Relaxed structures: Pm-3n W(100) on P63/mmc Zr(10-10)

2 cells of W(100) on 3 of Zr(10-10), with [010] along [0001]; the film is strained by +2.1% and −3.6% in the plane and +0.7% along its normal. The learned potential PET-MAD placed the film on the substrate, for up to three pairs of terminations. DFT then relaxed up to 6 Å on each side of the interface, with the rest of the substrate held and the rest of the film rigid, and the same atoms of each slab alone.

The strained slab of Pm-3n W(100) alone (W40), relaxed in r2SCAN+rVV10:
40
Lattice="0 5.1401 0 -9.709 0 0 0 0 25.6" pbc="T T F"
W -7.302 3.83 7.218
W -2.447 3.831 7.218
W -7.301 1.259 8.236
W -2.447 1.26 8.236
W -4.874 2.557 8.382
W -0.02 2.556 8.382
W -4.874 5.102 8.383
W -0.02 5.101 8.383
W -7.301 3.829 9.602
W -2.447 3.829 9.602
W -8.511 1.259 10.831
W -6.092 1.258 10.831
W -3.656 1.259 10.83
W -1.238 1.258 10.831
W -4.874 3.829 10.893
W -0.02 3.829 10.893
W -7.301 3.829 12.179
W -2.447 3.829 12.179
W -7.301 1.258 13.396
W -2.446 1.258 13.396
W -4.875 2.544 13.397
W -0.02 2.544 13.397
W -4.873 5.114 13.395
W -0.018 5.114 13.395
W -7.301 3.827 14.693
W -2.447 3.827 14.693
W -8.505 1.255 15.89
W -6.092 1.257 15.89
W -3.651 1.255 15.89
W -1.237 1.257 15.89
W -4.871 3.829 15.876
W -0.017 3.829 15.876
W -7.294 3.821 17.349
W -2.44 3.821 17.349
W -4.865 2.541 18.24
W -0.01 2.541 18.24
W -4.867 5.111 18.236
W -0.012 5.111 18.236
W -7.293 1.261 18.38
W -2.438 1.261 18.38

The interface (W40Zr30), relaxed in r2SCAN+rVV10:
70
Lattice="0 5.1401 0 -9.709 0 0 0 0 38.4" pbc="T T F"
Zr -6.489 3.857 6.685
Zr -3.252 3.857 6.685
Zr -0.016 3.857 6.685
Zr -8.104 1.286 7.57
Zr -4.868 1.286 7.57
Zr -1.632 1.286 7.57
Zr -8.098 3.86 9.37
Zr -4.862 3.86 9.37
Zr -1.626 3.86 9.37
Zr -6.48 1.29 10.28
Zr -3.243 1.29 10.28
Zr -0.007 1.29 10.28
Zr -6.473 3.855 12.137
Zr -3.236 3.855 12.137
Zr 0 3.855 12.137
Zr -8.091 1.285 13.071
Zr -4.854 1.285 13.071
Zr -1.618 1.285 13.071
Zr -4.803 3.862 14.937
Zr -1.67 3.862 14.94
Zr -8.092 3.94 15.045
Zr -6.313 1.292 15.767
Zr -0.159 1.291 15.769
Zr -3.237 1.341 16.002
Zr -6.383 3.871 17.71
Zr -0.081 3.868 17.713
Zr -8.089 1.012 17.957
Zr -3.234 4.016 18.012
Zr -5.331 1.487 18.887
Zr -1.14 1.485 18.886
W -3.235 1.641 20.485
W -8.09 1.848 20.508
W -4.467 4.21 20.62
W -2.005 4.21 20.62
W -9.3 4.37 20.57
W -6.881 4.368 20.565
W -5.649 1.706 21.728
W -0.822 1.706 21.728
W -8.09 0.4 23.037
W -8.09 2.963 23.023
W -3.235 0.424 23.071
W -3.236 2.992 23.088
W -5.657 4.28 23.061
W -0.815 4.28 23.061
W -5.668 1.707 24.267
W -0.804 1.707 24.267
W -8.091 1.706 25.581
W -3.236 1.706 25.581
W -9.303 4.276 25.582
W -6.875 4.276 25.581
W -4.449 4.276 25.582
W -2.021 4.276 25.581
W -5.661 1.706 26.83
W -0.806 1.706 26.83
W -8.089 0.429 28.119
W -3.234 0.429 28.119
W -8.087 2.983 28.118
W -3.233 2.983 28.118
W -5.661 4.277 28.109
W -0.806 4.277 28.109
W -5.66 1.705 29.374
W -0.805 1.705 29.374
W -9.288 4.275 30.572
W -6.878 4.279 30.574
W -4.433 4.275 30.572
W -2.023 4.279 30.574
W -8.084 1.708 30.786
W -3.229 1.708 30.786
W -5.654 1.704 31.772
W -0.8 1.704 31.772

The strained slab of Pm-3n W(100) alone (W40), relaxed in r2SCAN+rVV10:
40
Lattice="0 5.1401 0 -9.709 0 0 0 0 25.6" pbc="T T F"
W -3.236 1.748 7.199
W -8.091 1.751 7.199
W -9.286 4.316 7.332
W -6.894 4.327 7.332
W -4.431 4.312 7.333
W -2.039 4.324 7.332
W -5.664 1.75 8.2
W -0.809 1.75 8.202
W -8.091 0.482 9.689
W -3.236 0.479 9.689
W -8.092 3.021 9.689
W -3.236 3.018 9.689
W -5.664 4.319 9.718
W -0.81 4.32 9.717
W -5.664 1.75 10.874
W -0.809 1.75 10.874
W -8.092 1.75 12.206
W -3.238 1.75 12.206
W -9.304 4.32 12.206
W -6.876 4.32 12.205
W -4.45 4.32 12.206
W -2.022 4.32 12.205
W -5.662 1.75 13.455
W -0.807 1.75 13.455
W -8.09 0.473 14.744
W -3.236 0.473 14.744
W -8.088 3.027 14.742
W -3.234 3.027 14.742
W -5.662 4.321 14.733
W -0.808 4.321 14.733
W -5.661 1.749 15.999
W -0.806 1.749 15.999
W -9.289 4.319 17.196
W -6.879 4.323 17.198
W -4.435 4.319 17.196
W -2.025 4.323 17.198
W -8.085 1.752 17.411
W -3.231 1.752 17.411
W -5.656 1.748 18.397
W -0.801 1.748 18.397
